Relaxed structures: Cu10In5B5AsS19

A second As atom was put on S sites at different distances from the first, in As-doped Cu2InBS4. All runs used one cell of 40 atoms, in which the atoms and the lattice relaxed.

Cu10In5B5AsS19 (P1), spin-polarized, relaxed in r2SCAN:
40
Lattice="2.6196 7.8692 -5.1651 7.8564 -2.5987 -5.1294 -2.6231 -7.8357 -5.1159" pbc="T T T"
S 6.807 -3.959 -13.929
Cu 5.185 -2.624 -12.899
B 7.874 0.087 -12.891
As 6.515 -1.008 -11.781
S 6.629 -6.235 -11.748
Cu 5.264 -5.135 -10.284
In 2.618 -2.591 -10.268
In 7.839 -2.543 -10.285
Cu 0.01 0.026 -10.281
In 7.865 2.626 -10.284
Cu 5.121 0.069 -10.21
S 4.21 -6.545 -8.838
S 1.057 -3.822 -8.805
S 6.332 -3.822 -8.758
S 4.156 -1.396 -8.756
S 1.075 1.433 -8.826
S 6.304 1.402 -8.799
S 4.177 3.858 -8.807
Cu 2.635 -5.2 -7.716
B 0.02 -2.592 -7.692
B 5.259 -2.616 -7.677
Cu 2.589 0.01 -7.705
Cu 7.866 0.011 -7.703
B 5.217 2.62 -7.711
S 1.233 -6.737 -6.605
S 4.026 -3.676 -6.585
S 1.243 -1.56 -6.593
S 6.471 -1.536 -6.592
S 4.001 1.559 -6.619
S 1.255 3.709 -6.638
S 6.446 3.686 -6.645
In -0.018 -5.193 -5.137
Cu 2.617 -2.636 -5.124
In 5.249 0.032 -5.127
Cu 2.601 2.616 -5.146
S 3.663 -1.203 -3.683
S 1.572 1.225 -3.646
B 2.627 0.024 -2.563
Cu 0.027 -2.603 -2.537
S 1.419 -1.049 -1.458

Cu10In5B5AsS19 (P1), spin-polarized, relaxed in PBEsol:
40
Lattice="2.5935 7.7857 -5.1515 7.7644 -2.5703 -5.1215 -2.5947 -7.757 -5.1081" pbc="T T T"
S 6.731 -3.907 -13.906
Cu 5.112 -2.617 -12.883
B 7.788 0.092 -12.869
As 6.417 -0.993 -11.775
S 6.536 -6.168 -11.734
Cu 5.21 -5.079 -10.267
In 7.742 -2.506 -10.269
Cu 0.014 0.023 -10.257
In 7.774 2.592 -10.262
In 2.592 -2.57 -10.249
Cu 5.06 0.066 -10.178
S 4.164 -6.457 -8.82
S 1.045 -3.804 -8.783
S 1.062 1.399 -8.799
S 6.23 1.368 -8.77
S 4.131 3.831 -8.782
S 6.261 -3.794 -8.737
S 4.108 -1.367 -8.731
Cu 2.604 -5.149 -7.703
B 0.019 -2.565 -7.682
B 5.198 -2.587 -7.66
Cu 2.562 0.01 -7.69
Cu 7.779 0.016 -7.683
B 5.157 2.589 -7.691
S 1.243 -6.677 -6.6
S 3.962 -3.638 -6.579
S 1.242 -1.542 -6.587
S 6.415 -1.519 -6.584
S 3.937 1.539 -6.608
S 6.39 3.643 -6.636
S 1.263 3.667 -6.629
In -0.017 -5.145 -5.132
Cu 2.581 -2.613 -5.117
In 5.19 0.03 -5.112
Cu 2.573 2.587 -5.132
S 3.615 -1.211 -3.675
S 1.556 1.23 -3.63
B 2.601 0.02 -2.558
Cu 0.03 -2.577 -2.531
S 1.387 -1.036 -1.461

Cu10In5B5AsS19 (P1), spin-polarized, relaxed in r2SCAN+rVV10:
40
Lattice="2.6081 7.8355 -5.1516 7.8208 -2.5861 -5.1142 -2.6129 -7.8011 -5.1016" pbc="T T T"
S 6.775 -3.935 -13.89
Cu 5.157 -2.612 -12.868
B 7.838 0.091 -12.853
S 6.592 -6.207 -11.715
As 6.478 -1.001 -11.749
Cu 5.241 -5.106 -10.256
In 7.802 -2.528 -10.257
Cu 0.008 0.026 -10.253
In 7.83 2.615 -10.254
In 2.606 -2.579 -10.24
Cu 5.089 0.072 -10.179
S 4.191 -6.509 -8.814
S 1.052 -3.809 -8.782
S 1.069 1.423 -8.8
S 6.276 1.391 -8.774
S 4.157 3.845 -8.783
S 6.307 -3.807 -8.732
S 4.136 -1.386 -8.729
Cu 2.622 -5.175 -7.696
B 0.018 -2.579 -7.671
B 5.237 -2.603 -7.654
Cu 2.576 0.012 -7.684
Cu 7.83 0.013 -7.68
B 5.193 2.607 -7.689
S 1.232 -6.705 -6.588
S 4.005 -3.66 -6.566
S 1.24 -1.552 -6.574
S 6.447 -1.527 -6.572
S 3.978 1.551 -6.6
S 1.255 3.695 -6.621
S 6.421 3.671 -6.628
In -0.021 -5.17 -5.123
Cu 2.603 -2.627 -5.11
In 5.226 0.034 -5.11
Cu 2.588 2.605 -5.131
S 3.645 -1.202 -3.675
S 1.563 1.225 -3.636
B 2.616 0.024 -2.556
Cu 0.029 -2.591 -2.529
S 1.41 -1.044 -1.454

Cu10In5B5As2S18 (P1), close pair, relaxed in r2SCAN:
40
Lattice="2.6156 7.8137 -5.1291 7.8993 -2.6299 -5.1409 -2.6413 -7.8384 -5.1793" pbc="T T T"
S 6.794 -4.042 -13.993
Cu 5.17 -2.675 -12.894
B 8.019 -0.01 -12.901
As 6.553 -1.052 -11.852
S 6.625 -6.301 -11.793
Cu 5.308 -5.048 -10.391
In 2.603 -2.653 -10.29
In 7.885 -2.559 -10.309
In 7.901 2.519 -10.297
Cu 5.199 -0.042 -10.236
As 4.209 -6.472 -8.813
S 1.028 -3.851 -8.81
S 6.36 -3.88 -8.791
S 4.164 -1.462 -8.795
S 1.093 1.341 -8.845
S 6.314 1.337 -8.806
S 4.163 3.786 -8.823
Cu 2.569 -5.196 -7.703
B 5.266 -2.667 -7.701
B -0.033 -2.606 -7.738
Cu 2.599 -0.067 -7.739
Cu 7.896 -0.053 -7.704
B 5.204 2.538 -7.732
S 6.424 3.64 -6.655
S 1.226 -6.788 -6.636
S 4.038 -3.687 -6.576
S 1.195 -1.584 -6.627
S 6.484 -1.605 -6.641
S 4.006 1.471 -6.645
S 1.316 3.631 -6.591
In -0.02 -5.225 -5.19
Cu 2.591 -2.622 -5.164
Cu 7.895 -2.623 -5.149
In 5.33 -0.005 -5.123
Cu 2.677 2.544 -5.12
S 3.662 -1.242 -3.696
S 1.588 1.198 -3.633
Cu 0.024 -2.61 -2.554
B 2.644 -0.019 -2.564
S 1.414 -1.065 -1.454

Cu10In5B5As2S18 (P1), close pair, relaxed in PBEsol:
40
Lattice="2.5905 7.7161 -5.1154 7.8247 -2.6014 -5.1334 -2.6134 -7.7453 -5.1715" pbc="T T T"
S 6.725 -3.983 -13.967
Cu 5.112 -2.665 -12.889
B 7.981 -0.02 -12.879
As 6.478 -1.031 -11.864
S 6.544 -6.228 -11.779
Cu 5.267 -4.978 -10.388
In 2.576 -2.629 -10.266
In 7.798 -2.519 -10.287
In 7.825 2.474 -10.28
Cu 5.152 -0.053 -10.212
As 4.182 -6.381 -8.778
S 6.295 -3.86 -8.767
S 1.012 -3.821 -8.785
S 4.128 -1.435 -8.772
S 1.096 1.297 -8.826
S 6.254 1.295 -8.78
S 4.123 3.749 -8.797
Cu 2.538 -5.117 -7.674
B -0.038 -2.573 -7.724
B 5.214 -2.641 -7.686
Cu 2.579 -0.078 -7.72
Cu 7.821 -0.054 -7.691
B 5.152 2.497 -7.714
S 1.241 -6.716 -6.631
S 3.98 -3.643 -6.566
S 1.189 -1.56 -6.616
S 6.44 -1.59 -6.632
S 3.953 1.44 -6.63
S 1.335 3.581 -6.581
S 6.367 3.587 -6.646
In -0.012 -5.165 -5.191
Cu 2.558 -2.592 -5.158
Cu 7.82 -2.593 -5.14
In 5.287 -0.01 -5.104
Cu 2.658 2.505 -5.105
S 3.622 -1.246 -3.687
S 1.574 1.201 -3.616
Cu 0.038 -2.575 -2.553
B 2.621 -0.021 -2.557
S 1.385 -1.049 -1.456

Cu10In5B5As2S18 (P1), close pair, relaxed in r2SCAN+rVV10:
40
Lattice="2.603 7.7744 -5.1127 7.8667 -2.6202 -5.1272 -2.6302 -7.8024 -5.1688" pbc="T T T"
S 6.761 -4.024 -13.958
Cu 5.146 -2.67 -12.863
B 7.991 -0.014 -12.867
S 6.589 -6.275 -11.762
As 6.521 -1.049 -11.824
Cu 5.285 -5.018 -10.369
In 2.591 -2.646 -10.262
In 7.851 -2.548 -10.283
In 7.868 2.498 -10.268
Cu 5.172 -0.048 -10.209
As 4.193 -6.441 -8.794
S 6.336 -3.87 -8.767
S 1.021 -3.839 -8.786
S 4.146 -1.456 -8.772
S 1.091 1.325 -8.822
S 6.286 1.319 -8.782
S 4.143 3.767 -8.798
Cu 2.561 -5.169 -7.681
B 5.244 -2.659 -7.68
B -0.036 -2.595 -7.719
Cu 2.587 -0.073 -7.718
Cu 7.863 -0.054 -7.683
B 5.18 2.518 -7.71
S 1.226 -6.757 -6.621
S 4.016 -3.674 -6.557
S 1.19 -1.577 -6.608
S 6.461 -1.599 -6.621
S 3.982 1.456 -6.625
S 1.317 3.612 -6.573
S 6.396 3.618 -6.638
In -0.02 -5.201 -5.181
Cu 2.579 -2.611 -5.151
Cu 7.863 -2.612 -5.135
In 5.307 -0.009 -5.108
Cu 2.668 2.53 -5.104
S 3.647 -1.242 -3.686
S 1.579 1.196 -3.622
Cu 0.03 -2.597 -2.55
B 2.634 -0.02 -2.556
S 1.405 -1.061 -1.449

Cu10In5B5As2S18 (P1), middle pair, relaxed in r2SCAN:
40
Lattice="2.6581 7.8576 -5.2234 7.9449 -2.5501 -5.1331 -2.646 -7.7625 -5.0727" pbc="T T T"
S 6.914 -3.808 -13.902
B 8.015 0.216 -12.951
Cu 5.278 -2.509 -12.859
As 6.676 -0.874 -11.793
Cu 5.297 -5.013 -10.286
In 2.63 -2.545 -10.276
In 7.947 -2.448 -10.275
Cu 5.141 -0.037 -10.299
In 7.933 2.691 -10.313
S 1.107 1.49 -8.867
S 4.23 3.895 -8.86
S 4.261 -6.437 -8.83
S 1.055 -3.737 -8.786
S 6.394 -3.714 -8.786
As 6.453 1.265 -8.837
S 4.156 -1.32 -8.748
B 5.219 2.619 -7.768
Cu 2.657 -5.107 -7.699
B 0.028 -2.5 -7.671
B 5.314 -2.534 -7.68
Cu 8.06 0.034 -7.659
Cu 2.599 0.089 -7.687
S 6.506 3.685 -6.721
S 1.305 3.786 -6.713
S 1.251 -6.671 -6.584
S -1.213 -3.55 -6.575
S 4.094 -3.597 -6.611
S 1.27 -1.5 -6.565
S 6.542 -1.508 -6.568
S 4.014 1.611 -6.611
Cu 2.58 2.666 -5.17
Cu 2.684 7.823 -5.231
In -0.007 -5.134 -5.115
Cu 2.665 -2.612 -5.131
In 5.294 0.076 -5.148
S 3.733 -1.194 -3.684
S 1.619 1.228 -3.644
Cu 0.026 -2.538 -2.571
B 2.673 0.019 -2.581
S 1.449 -1.043 -1.47

Cu10In5B5As2S18 (P1), middle pair, relaxed in PBEsol:
40
Lattice="2.6301 7.7695 -5.2115 7.8651 -2.5231 -5.1219 -2.6153 -7.6745 -5.0582" pbc="T T T"
S 6.854 -3.747 -13.861
B 7.944 0.223 -12.924
Cu 5.209 -2.496 -12.836
As 6.596 -0.856 -11.779
S 6.647 -6.032 -11.688
Cu 5.25 -4.952 -10.265
In 2.612 -2.515 -10.251
In 7.867 -2.416 -10.258
Cu 5.06 -0.044 -10.278
Cu 0.048 0.064 -10.275
In 7.851 2.66 -10.278
S 4.228 -6.343 -8.803
S 1.047 -3.711 -8.757
S 6.334 -3.684 -8.761
As 6.379 1.228 -8.807
S 1.101 1.46 -8.835
S 4.186 3.87 -8.834
S 4.113 -1.286 -8.71
Cu 2.634 -5.048 -7.683
B 0.029 -2.473 -7.651
B 5.265 -2.501 -7.662
Cu 2.567 0.087 -7.659
B 5.155 2.591 -7.747
Cu 7.983 0.006 -7.625
S 6.451 3.635 -6.716
S 1.31 3.749 -6.696
S 1.265 -6.597 -6.58
S 4.044 -3.557 -6.6
S 6.5 -1.491 -6.555
S 3.954 1.593 -6.597
S 1.275 -1.489 -6.548
Cu 2.554 2.639 -5.158
In -0.003 -5.079 -5.109
Cu 2.643 -2.591 -5.118
In 5.244 0.077 -5.133
S 3.699 -1.2 -3.672
S 1.609 1.228 -3.636
Cu 0.029 -2.504 -2.567
B 2.651 0.016 -2.58
S 1.423 -1.028 -1.474

Cu10In5B5As2S18 (P1), middle pair, relaxed in r2SCAN+rVV10:
40
Lattice="2.6475 7.8221 -5.2121 7.9131 -2.5359 -5.1181 -2.635 -7.7233 -5.0553" pbc="T T T"
S 6.887 -3.78 -13.86
B 7.984 0.225 -12.914
Cu 5.254 -2.491 -12.821
As 6.649 -0.863 -11.76
Cu 5.274 -4.98 -10.259
Cu 5.112 -0.037 -10.275
In 7.902 2.684 -10.281
In 2.622 -2.531 -10.247
In 7.917 -2.431 -10.245
S 4.246 -6.396 -8.804
S 1.052 -3.721 -8.761
S 6.371 -3.696 -8.761
As 6.426 1.253 -8.817
S 1.104 1.482 -8.841
S 4.212 3.883 -8.839
S 4.137 -1.306 -8.719
B 5.195 2.606 -7.751
Cu 2.647 -5.078 -7.678
B 5.295 -2.517 -7.658
Cu 2.584 0.091 -7.664
B 0.027 -2.487 -7.648
Cu 8.024 0.031 -7.627
S 6.484 3.669 -6.709
S 1.306 3.776 -6.695
S 1.253 -6.633 -6.565
S 4.078 -3.578 -6.591
S -1.213 -3.532 -6.555
S 3.993 1.605 -6.593
S 1.27 -1.491 -6.544
S 6.523 -1.497 -6.546
Cu 2.566 2.655 -5.158
Cu 2.675 7.783 -5.219
In -0.01 -5.108 -5.1
Cu 2.654 -2.602 -5.116
In 5.272 0.08 -5.132
S 3.72 -1.191 -3.675
S 1.612 1.228 -3.634
Cu 0.029 -2.521 -2.566
B 2.665 0.02 -2.576
S 1.444 -1.038 -1.466

Cu10In5B5As2S18 (P1), far pair, relaxed in r2SCAN:
40
Lattice="2.6244 7.8968 -5.1979 7.875 -2.595 -5.1404 -2.6284 -7.842 -5.1167" pbc="T T T"
Cu 7.797 -2.537 -15.394
S 6.808 -3.956 -13.925
Cu 5.182 -2.625 -12.905
B 7.85 0.098 -12.919
As 6.512 -1.013 -11.805
Cu 5.277 -5.156 -10.299
In 2.608 -2.539 -10.317
In 7.869 -2.509 -10.294
In 7.892 2.649 -10.316
Cu 5.121 0.068 -10.238
S 4.203 3.873 -8.86
S 4.21 -6.552 -8.845
S 1.086 -3.812 -8.793
S 6.334 -3.803 -8.796
S 4.187 -1.4 -8.763
S 1.061 1.437 -8.846
S 6.32 1.412 -8.846
Cu 2.662 -5.189 -7.701
B 0.042 -2.596 -7.686
B 5.284 -2.594 -7.686
Cu 2.611 0.01 -7.73
Cu 7.903 0.034 -7.749
B 5.246 2.639 -7.741
S 4.009 1.593 -6.662
S 1.234 3.723 -6.692
S 6.471 3.676 -6.665
S 1.272 -6.731 -6.619
S 4.062 -3.662 -6.583
S -1.213 -3.644 -6.612
S 1.254 -1.543 -6.596
S 6.499 -1.498 -6.615
In 5.246 0.06 -5.162
Cu 2.633 2.7 -5.195
In -0.019 -5.231 -5.142
Cu 2.637 -2.628 -5.132
S 3.69 -1.184 -3.706
S 1.616 1.29 -3.711
Cu -0.005 -2.667 -2.598
B 2.657 0.072 -2.614
As 1.312 -1.04 -1.499

Cu10In5B5As2S18 (P1), far pair, relaxed in PBEsol:
40
Lattice="2.6058 7.8141 -5.1896 7.7829 -2.5573 -5.1346 -2.6071 -7.761 -5.1088" pbc="T T T"
Cu 7.7 -2.495 -15.361
S 6.73 -3.889 -13.897
Cu 5.101 -2.601 -12.898
B 7.767 0.113 -12.901
As 6.417 -0.992 -11.8
Cu 5.216 -5.096 -10.284
In 2.572 -2.509 -10.303
In 7.778 -2.466 -10.276
In 7.808 2.629 -10.297
Cu 5.051 0.074 -10.206
S 4.158 -6.456 -8.827
S 1.071 -3.786 -8.775
S 6.261 -3.77 -8.784
S 1.049 1.406 -8.818
S 6.253 1.383 -8.827
S 4.165 3.847 -8.846
S 4.132 -1.368 -8.743
Cu 2.632 -5.124 -7.694
B 0.038 -2.567 -7.674
B 5.225 -2.561 -7.676
Cu 2.581 0.019 -7.714
Cu 7.819 0.049 -7.737
B 5.189 2.611 -7.732
S 3.949 1.579 -6.657
S 6.415 3.637 -6.661
S 1.242 3.682 -6.684
S 1.282 -6.661 -6.618
S -1.217 -3.607 -6.608
S 4 -3.614 -6.581
S 1.254 -1.524 -6.589
S 6.45 -1.477 -6.618
In 5.192 0.062 -5.155
Cu 2.611 2.674 -5.186
In -0.024 -5.183 -5.132
Cu 2.605 -2.598 -5.124
S 3.647 -1.185 -3.697
S 1.606 1.297 -3.699
Cu -0.015 -2.653 -2.604
B 2.642 0.082 -2.613
As 1.281 -1.019 -1.51

Cu10In5B5As2S18 (P1), far pair, relaxed in r2SCAN+rVV10:
40
Lattice="2.6143 7.8627 -5.1854 7.8382 -2.5802 -5.1259 -2.6197 -7.8067 -5.103" pbc="T T T"
Cu 7.753 -2.52 -15.352
S 6.775 -3.93 -13.887
Cu 5.149 -2.607 -12.877
B 7.812 0.102 -12.884
As 6.475 -1.005 -11.773
Cu 5.25 -5.128 -10.272
In 2.594 -2.527 -10.291
In 7.833 -2.492 -10.265
In 7.858 2.639 -10.287
Cu 5.089 0.07 -10.208
S 4.189 -6.515 -8.821
S 1.082 -3.798 -8.77
S 6.306 -3.787 -8.774
S 1.055 1.425 -8.821
S 6.292 1.402 -8.824
S 4.183 3.859 -8.839
S 4.162 -1.388 -8.738
Cu 2.65 -5.162 -7.683
B 0.04 -2.583 -7.666
B 5.26 -2.58 -7.666
Cu 2.596 0.014 -7.709
Cu 7.868 0.039 -7.728
B 5.222 2.627 -7.722
S 1.234 3.708 -6.677
S 1.271 -6.697 -6.602
S -1.214 -3.629 -6.596
S 4.041 -3.645 -6.565
S 1.251 -1.534 -6.577
S 6.474 -1.486 -6.599
S 3.985 1.587 -6.644
S 6.446 3.661 -6.649
Cu 2.621 2.692 -5.182
In -0.023 -5.209 -5.126
Cu 2.623 -2.618 -5.118
In 5.222 0.063 -5.147
S 3.673 -1.183 -3.696
S 1.61 1.29 -3.702
Cu -0.006 -2.655 -2.595
B 2.647 0.074 -2.606
As 1.303 -1.033 -1.494
